Relaxed point defects in SiGe2 (Cmcm)

Each is one defect in a periodic cell, named by the atoms that it adds and removes. Nearby atoms may have rearranged, and its site needn't be the most stable one. Unless it was free, the lattice is the bulk crystal's, which may come from another functional.

One Ge vacancy (Ge47Si24, charge -2), loosely relaxed in r2SCAN:
71
Lattice="11.8089 0 0 0 0 -13.0106 5.9045 10.2225 -6.5053" pbc="T T T"
Ge 7.848 9.102 -16.667
Si 11.817 9.164 -16.71
Ge 15.795 9.066 -16.645
Ge 9.882 7.985 -15.878
Ge 13.73 7.977 -15.868
Ge 3.957 4.54 -15.761
Si 11.811 4.51 -15.805
Ge 7.819 4.565 -15.849
Si 5.917 7.902 -15.817
Si 5.668 1.156 -13.378
Ge 9.895 1.184 -13.389
Ge 2.226 1.4 -13.372
Si 11.801 4.531 -13.424
Ge 7.779 4.561 -13.377
Si 5.869 7.827 -13.44
Ge 9.863 7.973 -13.408
Ge 13.722 7.974 -13.396
Ge 3.854 4.109 -13.26
Ge 7.742 2.226 -12.629
Si 11.895 2.343 -12.578
Si 5.778 5.612 -12.568
Ge 9.845 5.648 -12.611
Ge 13.796 5.64 -12.636
Ge 7.812 9.048 -12.612
Si 11.795 9.14 -12.57
Ge 15.784 9.054 -12.622
Ge 4.036 2.268 -10.587
Ge 7.813 2.238 -10.16
Si 11.846 2.328 -10.206
Si 5.872 5.717 -10.2
Ge 13.766 5.664 -10.164
Si 11.807 9.145 -10.197
Ge 15.791 9.063 -10.151
Ge 9.875 5.649 -10.143
Ge 7.848 9.079 -10.146
Ge 2.022 1.223 -9.412
Ge 9.887 1.178 -9.376
Ge 3.963 4.476 -9.373
Ge 7.811 4.564 -9.368
Ge 13.734 7.978 -9.362
Si 5.831 1.127 -9.341
Si 11.826 4.506 -9.325
Si 5.912 7.899 -9.313
Ge 9.882 7.969 -9.346
Si 5.904 1.088 -6.979
Si 11.816 4.503 -6.951
Ge 1.919 1.161 -6.947
Ge 9.883 1.162 -6.904
Ge 3.98 4.578 -6.918
Ge 7.827 4.571 -6.895
Si 5.944 7.953 -6.937
Ge 9.897 7.989 -6.876
Ge 13.752 7.984 -6.896
Ge 3.989 2.243 -6.128
Ge 7.826 2.246 -6.096
Si 11.819 2.329 -6.061
Ge 9.882 5.659 -6.109
Ge 13.751 5.66 -6.106
Ge 15.809 9.083 -6.106
Ge 7.898 9.203 -6.125
Si 11.838 9.183 -6.08
Si 5.914 5.751 -6.046
Ge 4.005 2.257 -3.687
Si 11.825 2.336 -3.685
Si 5.88 5.71 -3.668
Ge 7.822 2.235 -3.621
Ge 13.765 5.647 -3.638
Ge 9.875 5.651 -3.64
Ge 1.948 1.186 -2.822
Ge 9.888 1.16 -2.845
Si 5.887 1.071 -2.75

One Ge vacancy (Ge47Si24, charge -4), loosely relaxed in r2SCAN:
71
Lattice="11.8089 0 0 0 0 -13.0106 5.9045 10.2225 -6.5053" pbc="T T T"
Ge 7.819 9.096 -16.674
Ge 15.781 9.066 -16.658
Si 11.805 9.178 -16.724
Ge 9.874 7.997 -15.885
Ge 13.719 7.981 -15.877
Ge 3.99 4.542 -15.761
Si 11.82 4.493 -15.807
Ge 7.833 4.565 -15.849
Si 5.909 7.903 -15.82
Ge 9.901 1.208 -13.375
Ge 7.813 4.545 -13.364
Si 11.84 4.485 -13.421
Si 5.885 7.853 -13.44
Ge 13.726 7.934 -13.394
Ge 9.875 7.974 -13.406
Si 5.52 1.307 -13.338
Ge 2.387 1.402 -13.275
Ge 4.006 4.028 -13.248
Ge 7.72 2.178 -12.658
Ge 13.862 5.57 -12.662
Si 11.935 2.269 -12.612
Si 5.812 5.645 -12.592
Ge 9.885 5.638 -12.63
Ge 7.809 9.048 -12.616
Si 11.809 9.139 -12.562
Ge 15.773 9.058 -12.627
Ge 3.999 2.261 -10.559
Ge 7.808 2.233 -10.174
Si 11.837 2.311 -10.226
Si 5.886 5.729 -10.209
Ge 9.883 5.657 -10.153
Ge 13.762 5.651 -10.177
Si 11.799 9.165 -10.181
Ge 7.831 9.1 -10.144
Ge 15.777 9.066 -10.147
Ge 2.012 1.216 -9.403
Ge 9.884 1.181 -9.379
Ge 3.984 4.499 -9.386
Ge 7.824 4.563 -9.376
Ge 13.721 7.972 -9.359
Si 5.829 1.142 -9.343
Si 11.824 4.491 -9.334
Si 5.907 7.902 -9.316
Ge 9.874 7.982 -9.349
Si 5.898 1.09 -6.975
Si 11.819 4.496 -6.952
Ge 1.928 1.15 -6.934
Ge 9.886 1.168 -6.902
Ge 3.978 4.576 -6.922
Ge 7.832 4.571 -6.898
Si 5.925 7.92 -6.934
Ge 9.87 8.007 -6.869
Ge 13.695 8.022 -6.881
Ge 3.971 2.245 -6.121
Ge 7.821 2.242 -6.1
Si 11.825 2.319 -6.061
Si 5.901 5.733 -6.058
Ge 9.89 5.666 -6.115
Ge 13.741 5.675 -6.106
Ge 15.785 9.08 -6.129
Ge 7.831 9.188 -6.148
Si 11.778 9.274 -6.102
Ge 3.97 2.254 -3.678
Si 11.831 2.312 -3.684
Si 5.891 5.713 -3.681
Ge 7.799 2.229 -3.62
Ge 13.77 5.639 -3.63
Ge 9.887 5.655 -3.638
Ge 1.949 1.188 -2.765
Ge 9.88 1.171 -2.843
Si 5.86 1.098 -2.72

One Ge vacancy (Ge47Si24, charge -1, atomic moments summing to 0.5 μB), relaxed in r2SCAN:
71
Lattice="11.8089 0 0 0 0 -13.0106 5.9045 10.2225 -6.5053" pbc="T T T"
Ge 7.833 9.102 -16.661
Si 11.827 9.156 -16.69
Ge 15.788 9.064 -16.643
Ge 7.824 4.569 -15.852
Ge 9.877 8.002 -15.872
Ge 13.735 7.965 -15.86
Si 11.797 4.508 -15.812
Ge 3.953 4.566 -15.804
Si 5.906 7.899 -15.814
Si 5.816 1.159 -13.382
Ge 9.904 1.167 -13.4
Ge 2.139 1.424 -13.366
Ge 3.863 4.144 -13.356
Si 11.773 4.528 -13.432
Ge 7.802 4.57 -13.383
Si 5.857 7.812 -13.438
Ge 13.731 7.941 -13.391
Ge 9.866 8.001 -13.403
Ge 7.818 2.247 -12.605
Si 11.855 2.349 -12.569
Si 5.792 5.589 -12.578
Ge 13.778 5.598 -12.635
Ge 9.849 5.685 -12.605
Ge 7.807 9.048 -12.602
Ge 15.779 9.049 -12.622
Si 11.814 9.135 -12.556
Ge 4.058 2.191 -10.56
Si 11.85 2.321 -10.198
Ge 13.76 5.637 -10.167
Si 5.884 5.702 -10.212
Si 11.809 9.148 -10.179
Ge 15.781 9.063 -10.153
Ge 7.825 2.231 -10.141
Ge 9.873 5.66 -10.139
Ge 7.829 9.077 -10.135
Ge 2.03 1.222 -9.404
Ge 9.897 1.175 -9.367
Ge 3.972 4.454 -9.418
Ge 7.822 4.559 -9.362
Ge 13.736 7.965 -9.364
Si 5.85 1.115 -9.32
Si 11.812 4.501 -9.323
Si 5.895 7.895 -9.312
Ge 9.877 7.984 -9.345
Si 5.911 1.08 -6.963
Si 11.801 4.511 -6.952
Ge 3.979 4.572 -6.951
Ge 1.92 1.158 -6.939
Ge 9.886 1.158 -6.899
Ge 7.836 4.571 -6.893
Si 5.944 7.963 -6.938
Ge 9.883 8.016 -6.879
Ge 13.74 7.984 -6.897
Ge 3.99 2.246 -6.127
Ge 7.831 2.245 -6.092
Si 11.821 2.333 -6.063
Ge 9.88 5.683 -6.105
Ge 13.746 5.651 -6.116
Si 5.924 5.756 -6.059
Ge 15.801 9.074 -6.102
Ge 7.891 9.227 -6.114
Si 11.823 9.183 -6.056
Ge 3.98 2.266 -3.682
Si 11.819 2.332 -3.689
Ge 13.747 5.645 -3.651
Si 5.89 5.715 -3.684
Ge 7.818 2.241 -3.619
Ge 9.87 5.669 -3.637
Si 5.874 1.097 -2.758
Ge 1.935 1.191 -2.81
Ge 9.882 1.163 -2.85

One Ge vacancy (Ge47Si24, charge -3, atomic moments summing to 0.6 μB), loosely relaxed in r2SCAN:
71
Lattice="11.8089 0 0 0 0 -13.0106 5.9045 10.2225 -6.5053" pbc="T T T"
Ge 7.834 9.099 -16.672
Ge 15.788 9.066 -16.65
Si 11.806 9.171 -16.714
Ge 9.875 7.989 -15.878
Ge 13.722 7.982 -15.872
Ge 3.974 4.546 -15.761
Si 11.821 4.502 -15.806
Ge 7.822 4.57 -15.849
Si 5.917 7.902 -15.82
Si 5.588 1.209 -13.369
Ge 9.891 1.197 -13.379
Si 11.831 4.508 -13.422
Ge 7.787 4.564 -13.371
Si 5.884 7.852 -13.442
Ge 9.871 7.968 -13.404
Ge 13.721 7.958 -13.394
Ge 2.31 1.374 -13.328
Ge 3.939 4.082 -13.253
Ge 13.835 5.613 -12.652
Ge 7.719 2.214 -12.644
Si 11.918 2.306 -12.594
Si 5.789 5.647 -12.582
Ge 9.867 5.634 -12.622
Ge 7.815 9.054 -12.618
Si 11.8 9.14 -12.565
Ge 15.779 9.055 -12.625
Ge 4.019 2.267 -10.549
Ge 7.805 2.24 -10.167
Si 11.845 2.316 -10.215
Si 5.874 5.729 -10.206
Ge 13.767 5.66 -10.174
Si 11.798 9.153 -10.189
Ge 9.88 5.649 -10.148
Ge 7.842 9.093 -10.149
Ge 15.785 9.064 -10.149
Ge 2.021 1.217 -9.404
Ge 9.882 1.183 -9.382
Ge 3.976 4.491 -9.376
Ge 7.812 4.569 -9.373
Ge 13.726 7.977 -9.363
Si 5.831 1.133 -9.334
Si 11.83 4.497 -9.331
Si 5.915 7.905 -9.316
Ge 9.875 7.971 -9.346
Si 5.903 1.089 -6.971
Si 11.82 4.497 -6.952
Ge 1.926 1.16 -6.937
Ge 9.885 1.164 -6.906
Ge 3.977 4.578 -6.918
Ge 7.828 4.573 -6.897
Si 5.934 7.933 -6.938
Ge 9.882 7.986 -6.87
Ge 13.727 8.003 -6.89
Ge 3.981 2.246 -6.126
Ge 7.826 2.245 -6.099
Si 11.82 2.322 -6.06
Si 5.903 5.74 -6.054
Ge 9.887 5.653 -6.11
Ge 13.745 5.668 -6.107
Ge 15.799 9.082 -6.116
Ge 7.861 9.179 -6.138
Si 11.806 9.212 -6.089
Ge 3.987 2.261 -3.682
Si 11.828 2.322 -3.682
Si 5.879 5.713 -3.679
Ge 7.814 2.237 -3.62
Ge 9.882 5.649 -3.636
Ge 13.77 5.647 -3.636
Ge 1.95 1.184 -2.797
Ge 9.884 1.164 -2.841
Si 5.875 1.086 -2.745

One Si vacancy (Ge48Si23, charge -2), loosely relaxed in r2SCAN:
71
Lattice="11.8089 0 0 0 0 -13.0106 5.9045 10.2225 -6.5053" pbc="T T T"
Ge 7.85 9.089 -16.675
Si 11.821 9.125 -16.7
Ge 15.805 9.099 -16.67
Ge 3.975 4.543 -15.856
Ge 9.879 7.961 -15.876
Ge 13.752 7.964 -15.867
Si 11.788 4.429 -15.784
Ge 7.815 4.58 -15.847
Si 5.914 7.924 -15.828
Si 5.89 7.915 -13.45
Si 5.937 1.09 -13.448
Si 11.669 3.995 -13.412
Ge 3.955 4.519 -13.384
Ge 7.784 4.596 -13.372
Ge 13.691 7.846 -13.393
Ge 9.888 7.916 -13.41
Ge 1.604 1.422 -13.271
Ge 10.2 1.592 -13.335
Ge 3.94 2.178 -12.649
Ge 7.892 2.265 -12.634
Ge 13.616 5.434 -12.621
Ge 9.93 5.553 -12.648
Si 5.856 5.747 -12.56
Ge 7.848 9.047 -12.614
Ge 15.757 9.031 -12.594
Si 11.811 9.101 -12.574
Si 11.811 2.305 -10.515
Ge 3.968 2.215 -10.177
Ge 7.851 2.249 -10.163
Ge 9.909 5.625 -10.168
Ge 13.716 5.599 -10.155
Si 5.895 5.735 -10.186
Ge 7.845 9.08 -10.151
Si 11.81 9.12 -10.198
Ge 15.792 9.071 -10.123
Ge 1.861 1.203 -9.398
Ge 9.938 1.214 -9.378
Ge 3.973 4.539 -9.37
Ge 7.837 4.576 -9.372
Ge 9.875 7.951 -9.368
Ge 13.738 7.953 -9.36
Si 5.913 1.087 -9.327
Si 11.797 4.39 -9.334
Si 5.917 7.913 -9.3
Si 5.914 1.067 -6.953
Si 11.818 4.501 -6.972
Ge 1.94 1.146 -6.938
Ge 9.851 1.145 -6.922
Ge 3.985 4.563 -6.903
Ge 7.824 4.591 -6.901
Si 5.94 7.967 -6.925
Ge 9.876 7.992 -6.896
Ge 13.805 8.058 -6.889
Ge 3.985 2.234 -6.111
Ge 7.831 2.265 -6.097
Si 11.823 2.307 -6.097
Ge 9.892 5.658 -6.11
Ge 13.766 5.693 -6.101
Si 5.9 5.771 -6.063
Si 11.835 9.139 -6.068
Ge 7.861 9.203 -6.138
Ge 15.895 9.283 -6.128
Si 11.845 2.285 -3.755
Si 5.891 5.738 -3.688
Ge 3.967 2.215 -3.643
Ge 7.853 2.255 -3.632
Ge 9.889 5.625 -3.637
Ge 13.73 5.623 -3.626
Si 5.918 1.079 -2.811
Ge 1.929 1.157 -2.772
Ge 9.91 1.198 -2.8

One Si vacancy (Ge48Si23, charge -4), loosely relaxed in r2SCAN:
71
Lattice="11.8089 0 0 0 0 -13.0106 5.9045 10.2225 -6.5053" pbc="T T T"
Ge 7.842 9.084 -16.674
Si 11.814 9.118 -16.7
Ge 15.783 9.09 -16.674
Ge 7.844 4.574 -15.853
Ge 13.748 7.948 -15.86
Ge 9.88 7.953 -15.857
Ge 3.975 4.572 -15.847
Si 5.907 7.918 -15.833
Si 11.799 4.392 -15.547
Si 5.91 1.093 -13.445
Ge 10.129 1.378 -13.365
Ge 3.932 4.586 -13.364
Ge 7.879 4.585 -13.372
Ge 9.906 7.848 -13.374
Si 5.905 7.908 -13.449
Ge 13.721 7.862 -13.38
Ge 1.673 1.397 -13.319
Si 11.812 3.409 -13.014
Ge 3.935 2.227 -12.655
Ge 7.884 2.226 -12.665
Ge 10.141 5.415 -12.707
Ge 13.494 5.437 -12.665
Si 5.905 5.722 -12.582
Ge 7.869 9.04 -12.628
Ge 15.755 9.046 -12.645
Si 11.814 9.106 -12.59
Si 11.828 2.424 -10.482
Ge 3.971 2.243 -10.175
Ge 7.841 2.241 -10.182
Ge 9.911 5.64 -10.21
Ge 13.729 5.643 -10.183
Si 5.916 5.736 -10.199
Ge 7.84 9.082 -10.153
Si 11.815 9.124 -10.206
Ge 15.783 9.077 -10.163
Ge 1.863 1.217 -9.426
Ge 9.953 1.228 -9.433
Ge 3.974 4.572 -9.365
Ge 7.856 4.572 -9.381
Ge 9.881 7.955 -9.369
Ge 13.746 7.959 -9.358
Si 5.907 1.085 -9.328
Si 11.819 4.474 -9.298
Si 5.906 7.914 -9.316
Si 5.905 1.074 -6.951
Ge 1.93 1.153 -6.946
Ge 9.891 1.161 -6.95
Si 11.81 4.501 -6.943
Ge 3.977 4.575 -6.893
Ge 7.841 4.571 -6.902
Si 5.906 7.932 -6.932
Ge 9.851 7.995 -6.894
Ge 13.774 7.992 -6.877
Ge 3.974 2.243 -6.115
Ge 7.838 2.239 -6.124
Si 11.815 2.312 -6.072
Si 5.91 5.741 -6.067
Ge 9.886 5.659 -6.071
Ge 13.734 5.654 -6.069
Si 11.814 9.129 -6.074
Ge 7.815 9.188 -6.146
Ge 15.808 9.177 -6.142
Ge 7.842 2.244 -3.651
Si 11.806 2.34 -3.717
Si 5.909 5.73 -3.69
Ge 3.959 2.241 -3.636
Ge 9.953 5.597 -3.591
Ge 13.674 5.588 -3.586
Si 5.901 1.08 -2.817
Ge 1.905 1.174 -2.806
Ge 9.895 1.17 -2.835

One Si vacancy (Ge48Si23, charge -1, atomic moments summing to 0.5 μB), relaxed in r2SCAN:
71
Lattice="11.8089 0 0 0 0 -13.0106 5.9045 10.2225 -6.5053" pbc="T T T"
Ge 7.855 9.055 -16.661
Si 11.822 9.128 -16.7
Ge 15.798 9.093 -16.681
Ge 3.968 4.557 -15.852
Ge 7.814 4.576 -15.858
Ge 9.889 7.956 -15.867
Ge 13.75 7.964 -15.872
Si 11.769 4.453 -15.814
Si 5.904 7.921 -15.822
Si 5.932 1.084 -13.451
Si 11.627 4.08 -13.466
Ge 10.142 1.57 -13.394
Ge 3.94 4.536 -13.385
Ge 7.77 4.597 -13.382
Ge 13.698 7.848 -13.4
Si 5.884 7.922 -13.445
Ge 9.879 7.93 -13.4
Ge 1.692 1.341 -13.196
Ge 3.959 2.207 -12.626
Ge 7.878 2.271 -12.638
Ge 13.598 5.446 -12.634
Ge 9.896 5.577 -12.65
Si 5.847 5.753 -12.561
Ge 7.838 9.05 -12.594
Ge 15.752 9.041 -12.602
Si 11.816 9.098 -12.58
Si 11.909 2.253 -10.431
Ge 4 2.228 -10.16
Ge 7.87 2.244 -10.171
Ge 9.905 5.622 -10.175
Ge 13.724 5.609 -10.169
Si 5.901 5.734 -10.188
Si 11.814 9.122 -10.205
Ge 7.84 9.083 -10.121
Ge 15.785 9.077 -10.129
Ge 1.933 1.157 -9.361
Ge 9.958 1.202 -9.411
Si 11.812 4.393 -9.365
Ge 3.977 4.549 -9.361
Ge 7.84 4.566 -9.377
Ge 9.886 7.954 -9.369
Ge 13.739 7.956 -9.367
Si 5.933 1.087 -9.317
Si 5.909 7.911 -9.299
Si 11.813 4.492 -6.986
Ge 1.955 1.138 -6.909
Si 5.908 1.069 -6.942
Ge 9.869 1.153 -6.939
Ge 3.981 4.574 -6.893
Ge 7.82 4.587 -6.91
Si 5.922 7.966 -6.924
Ge 9.892 7.987 -6.902
Ge 13.81 8.052 -6.898
Ge 3.982 2.247 -6.086
Ge 7.833 2.261 -6.116
Si 11.834 2.304 -6.098
Ge 9.885 5.653 -6.127
Ge 13.753 5.689 -6.105
Si 5.902 5.77 -6.062
Ge 7.861 9.147 -6.117
Si 11.841 9.137 -6.065
Ge 15.879 9.291 -6.138
Ge 7.833 2.257 -3.652
Si 11.829 2.296 -3.746
Ge 9.877 5.635 -3.659
Si 5.891 5.737 -3.687
Ge 3.952 2.227 -3.61
Ge 13.721 5.629 -3.632
Si 5.905 1.078 -2.81
Ge 9.884 1.2 -2.83
Ge 1.898 1.171 -2.737

One Si vacancy (Ge48Si23, charge -3, atomic moments summing to 0.6 μB), loosely relaxed in r2SCAN:
71
Lattice="11.8089 0 0 0 0 -13.0106 5.9045 10.2225 -6.5053" pbc="T T T"
Ge 7.84 9.086 -16.672
Si 11.816 9.117 -16.699
Ge 15.786 9.093 -16.674
Ge 13.743 7.946 -15.861
Ge 9.879 7.952 -15.862
Ge 3.98 4.565 -15.849
Ge 7.834 4.578 -15.85
Si 5.904 7.92 -15.834
Si 11.795 4.379 -15.548
Si 5.916 1.079 -13.455
Si 5.897 7.912 -13.453
Ge 10.084 1.426 -13.397
Ge 3.955 4.568 -13.372
Ge 7.857 4.591 -13.372
Ge 9.906 7.839 -13.385
Ge 13.695 7.823 -13.386
Ge 1.702 1.404 -13.343
Si 11.812 3.408 -13.013
Ge 3.958 2.221 -12.655
Ge 7.86 2.245 -12.654
Ge 10.113 5.409 -12.685
Ge 13.54 5.386 -12.63
Si 5.9 5.736 -12.573
Ge 7.867 9.037 -12.632
Ge 15.745 9.032 -12.64
Si 11.81 9.089 -12.583
Si 11.831 2.438 -10.48
Ge 3.981 2.238 -10.178
Ge 7.836 2.249 -10.177
Ge 9.9 5.646 -10.195
Ge 13.735 5.631 -10.162
Si 5.909 5.736 -10.196
Ge 7.842 9.077 -10.157
Si 11.815 9.12 -10.203
Ge 15.783 9.078 -10.162
Ge 1.871 1.221 -9.433
Ge 9.944 1.232 -9.442
Ge 3.979 4.56 -9.361
Ge 7.849 4.577 -9.376
Ge 9.878 7.959 -9.364
Ge 13.747 7.959 -9.36
Si 5.909 1.08 -9.325
Si 11.804 4.482 -9.285
Si 5.905 7.916 -9.319
Ge 1.934 1.152 -6.951
Ge 9.877 1.154 -6.96
Si 5.905 1.058 -6.95
Si 11.808 4.506 -6.935
Ge 3.982 4.57 -6.891
Ge 7.838 4.576 -6.902
Si 5.911 7.948 -6.939
Ge 9.854 7.999 -6.89
Ge 13.783 8.004 -6.882
Ge 3.98 2.238 -6.114
Ge 7.834 2.244 -6.124
Si 11.816 2.307 -6.082
Ge 9.883 5.662 -6.065
Ge 13.747 5.659 -6.057
Si 5.912 5.756 -6.067
Si 11.823 9.126 -6.07
Ge 7.815 9.197 -6.138
Ge 15.833 9.212 -6.139
Ge 7.839 2.255 -3.655
Si 11.821 2.334 -3.731
Si 5.905 5.734 -3.692
Ge 3.967 2.237 -3.641
Ge 9.945 5.594 -3.584
Ge 13.681 5.584 -3.575
Ge 9.892 1.183 -2.855
Si 5.908 1.078 -2.822
Ge 1.915 1.168 -2.822

One interstitial Ge atom (Ge49Si24, charge +2), relaxed in r2SCAN:
73
Lattice="11.8089 0 0 0 0 -13.0106 5.9045 10.2225 -6.5053" pbc="T T T"
Si 11.841 9.16 -16.712
Ge 7.926 9.012 -16.61
Ge 15.729 9.025 -16.617
Ge 3.992 4.574 -15.869
Ge 7.845 4.573 -15.864
Si 11.821 4.497 -15.838
Si 5.918 7.878 -15.81
Ge 9.985 7.937 -15.837
Ge 13.687 7.931 -15.831
Si 5.911 1.097 -13.467
Si 11.821 4.557 -13.479
Ge 1.974 1.184 -13.431
Ge 9.852 1.19 -13.426
Ge 3.991 4.581 -13.414
Ge 7.844 4.58 -13.409
Si 5.911 7.909 -13.439
Ge 9.903 7.982 -13.388
Ge 13.743 7.977 -13.379
Ge 4.007 2.27 -12.615
Ge 7.817 2.269 -12.615
Si 11.816 2.38 -12.596
Si 5.918 5.726 -12.573
Ge 9.888 5.66 -12.619
Ge 13.759 5.657 -12.613
Ge 7.847 9.054 -12.62
Si 11.822 9.148 -12.567
Ge 15.791 9.067 -12.619
Ge 0.045 0.047 -11.354
Ge 4.01 2.274 -10.161
Ge 7.819 2.275 -10.165
Si 11.82 2.407 -10.169
Si 5.92 5.735 -10.204
Ge 9.883 5.674 -10.16
Ge 13.767 5.669 -10.161
Ge 7.847 9.066 -10.156
Ge 15.797 9.078 -10.156
Si 11.824 9.153 -10.205
Ge 3.992 4.586 -9.362
Ge 7.849 4.585 -9.367
Ge 9.896 7.99 -9.388
Ge 13.752 7.988 -9.401
Si 5.915 1.1 -9.31
Ge 1.977 1.194 -9.344
Ge 9.856 1.198 -9.346
Si 11.821 4.581 -9.289
Si 5.914 7.912 -9.342
Si 5.91 7.879 -6.969
Si 5.914 1.097 -6.944
Ge 1.942 1.152 -6.874
Ge 9.886 1.162 -6.881
Si 11.816 4.489 -6.924
Ge 3.987 4.569 -6.906
Ge 7.847 4.569 -6.909
Ge 9.973 7.931 -6.931
Ge 13.683 7.929 -6.945
Ge 7.915 9.013 -6.166
Ge 15.727 9.025 -6.161
Ge 3.989 2.252 -6.12
Ge 7.839 2.255 -6.11
Si 11.821 2.31 -6.068
Ge 9.887 5.637 -6.105
Ge 13.749 5.632 -6.107
Si 5.919 5.712 -6.068
Si 11.83 9.155 -6.065
Ge 3.99 2.261 -3.654
Si 11.822 2.322 -3.698
Ge 9.887 5.646 -3.651
Ge 13.755 5.638 -3.655
Si 5.922 5.716 -3.702
Ge 7.838 2.263 -3.649
Ge 1.943 1.164 -2.89
Ge 9.889 1.173 -2.878
Si 5.914 1.101 -2.821

One interstitial Ge atom (Ge49Si24, charge -2), relaxed in r2SCAN:
73
Lattice="11.8089 0 0 0 0 -13.0106 5.9045 10.2225 -6.5053" pbc="T T T"
Ge 7.785 9.055 -16.714
Ge 15.761 9.06 -16.675
Si 11.763 9.167 -16.741
Ge 3.942 4.593 -15.889
Ge 7.806 4.586 -15.875
Ge 9.844 7.988 -15.903
Ge 13.684 8.005 -15.887
Si 11.786 4.508 -15.835
Si 5.878 7.91 -15.832
Si 5.991 1.076 -13.469
Si 11.802 4.508 -13.477
Ge 3.94 4.739 -13.45
Si 5.937 7.989 -13.481
Ge 1.829 1.083 -13.446
Ge 9.967 1.138 -13.435
Ge 7.83 4.616 -13.413
Ge 9.88 7.996 -13.427
Ge 13.706 8.023 -13.426
Ge 7.941 2.255 -12.641
Si 11.826 2.336 -12.579
Ge 9.883 5.674 -12.627
Ge 13.69 5.712 -12.623
Si 5.912 5.843 -12.617
Ge 7.85 9.108 -12.623
Ge 15.777 9.071 -12.639
Si 11.791 9.16 -12.558
Ge 3.852 0.799 -12.203
Ge 5.132 3.098 -12.182
Si 5.884 5.737 -10.257
Ge 7.838 2.281 -10.177
Si 11.793 2.332 -10.212
Ge 9.875 5.677 -10.163
Ge 13.705 5.685 -10.161
Ge 7.808 9.07 -10.16
Ge 15.773 9.062 -10.18
Si 11.78 9.16 -10.186
Ge 4 2.247 -10.074
Ge 1.892 1.153 -9.375
Ge 9.867 1.164 -9.381
Ge 3.947 4.618 -9.358
Ge 7.811 4.597 -9.391
Ge 9.858 7.991 -9.371
Ge 13.718 7.997 -9.37
Si 5.941 1.091 -9.287
Si 11.789 4.496 -9.33
Si 5.872 7.89 -9.347
Si 11.802 4.487 -6.971
Si 5.793 7.792 -6.997
Si 5.927 1.097 -6.935
Ge 1.928 1.192 -6.903
Ge 9.873 1.171 -6.914
Ge 3.951 4.534 -6.892
Ge 7.817 4.577 -6.917
Ge 9.842 7.987 -6.907
Ge 13.738 7.953 -6.909
Ge 7.676 8.948 -6.172
Ge 3.98 2.232 -6.11
Ge 7.839 2.263 -6.097
Si 11.796 2.323 -6.07
Ge 13.729 5.638 -6.125
Si 5.861 5.67 -6.06
Ge 9.874 5.654 -6.136
Ge 15.774 9.044 -6.135
Si 11.818 9.131 -6.09
Si 11.78 2.34 -3.708
Si 5.88 5.742 -3.703
Ge 9.862 5.661 -3.667
Ge 13.701 5.684 -3.662
Ge 3.952 2.266 -3.641
Ge 7.817 2.252 -3.622
Ge 9.883 1.148 -2.869
Ge 1.899 1.167 -2.878
Si 5.855 1.105 -2.806

One interstitial Ge atom (Ge49Si24, charge +1, atomic moments summing to 0.5 μB), relaxed in r2SCAN:
73
Lattice="11.8089 0 0 0 0 -13.0106 5.9045 10.2225 -6.5053" pbc="T T T"
Si 11.834 9.15 -16.709
Ge 7.923 8.994 -16.609
Ge 15.724 9.003 -16.623
Si 11.824 4.504 -15.856
Ge 3.986 4.574 -15.869
Ge 7.851 4.57 -15.867
Si 5.913 7.875 -15.822
Ge 9.992 7.933 -15.825
Ge 13.67 7.93 -15.821
Si 5.912 1.096 -13.458
Si 11.818 4.564 -13.509
Si 5.913 7.909 -13.45
Ge 1.953 1.201 -13.421
Ge 9.868 1.195 -13.417
Ge 3.986 4.586 -13.41
Ge 7.847 4.581 -13.407
Ge 9.913 7.976 -13.38
Ge 13.737 7.975 -13.375
Ge 4.002 2.269 -12.618
Ge 7.825 2.265 -12.619
Si 11.809 2.402 -12.577
Si 5.917 5.729 -12.575
Ge 9.895 5.657 -12.619
Ge 13.745 5.657 -12.619
Ge 7.849 9.055 -12.626
Ge 15.794 9.068 -12.624
Si 11.823 9.153 -12.562
Ge 0.047 0.052 -11.346
Ge 4 2.265 -10.164
Ge 7.825 2.266 -10.164
Si 11.815 2.415 -10.194
Si 5.92 5.729 -10.206
Ge 9.897 5.659 -10.158
Ge 13.756 5.667 -10.16
Ge 7.85 9.06 -10.162
Ge 15.803 9.08 -10.16
Si 11.823 9.158 -10.204
Ge 1.958 1.186 -9.355
Ge 9.869 1.188 -9.36
Ge 3.987 4.58 -9.367
Ge 7.852 4.58 -9.366
Ge 9.899 7.98 -9.389
Ge 13.754 7.993 -9.405
Si 5.912 1.097 -9.317
Si 11.827 4.562 -9.266
Si 5.916 7.906 -9.339
Si 5.915 7.884 -6.962
Si 5.914 1.099 -6.948
Ge 1.941 1.155 -6.881
Ge 9.894 1.163 -6.892
Si 11.816 4.5 -6.908
Ge 3.984 4.571 -6.909
Ge 7.848 4.572 -6.904
Ge 9.964 7.948 -6.93
Ge 13.696 7.947 -6.948
Ge 7.907 9.023 -6.156
Ge 15.738 9.027 -6.152
Ge 3.988 2.253 -6.117
Ge 7.844 2.253 -6.113
Si 11.823 2.314 -6.07
Ge 13.75 5.649 -6.109
Si 5.916 5.712 -6.065
Ge 9.886 5.654 -6.102
Si 11.833 9.149 -6.062
Ge 3.988 2.259 -3.654
Si 11.826 2.319 -3.699
Ge 13.75 5.646 -3.658
Si 5.92 5.711 -3.699
Ge 9.892 5.651 -3.652
Ge 7.842 2.256 -3.647
Ge 1.944 1.155 -2.883
Ge 9.895 1.171 -2.871
Si 5.912 1.102 -2.814
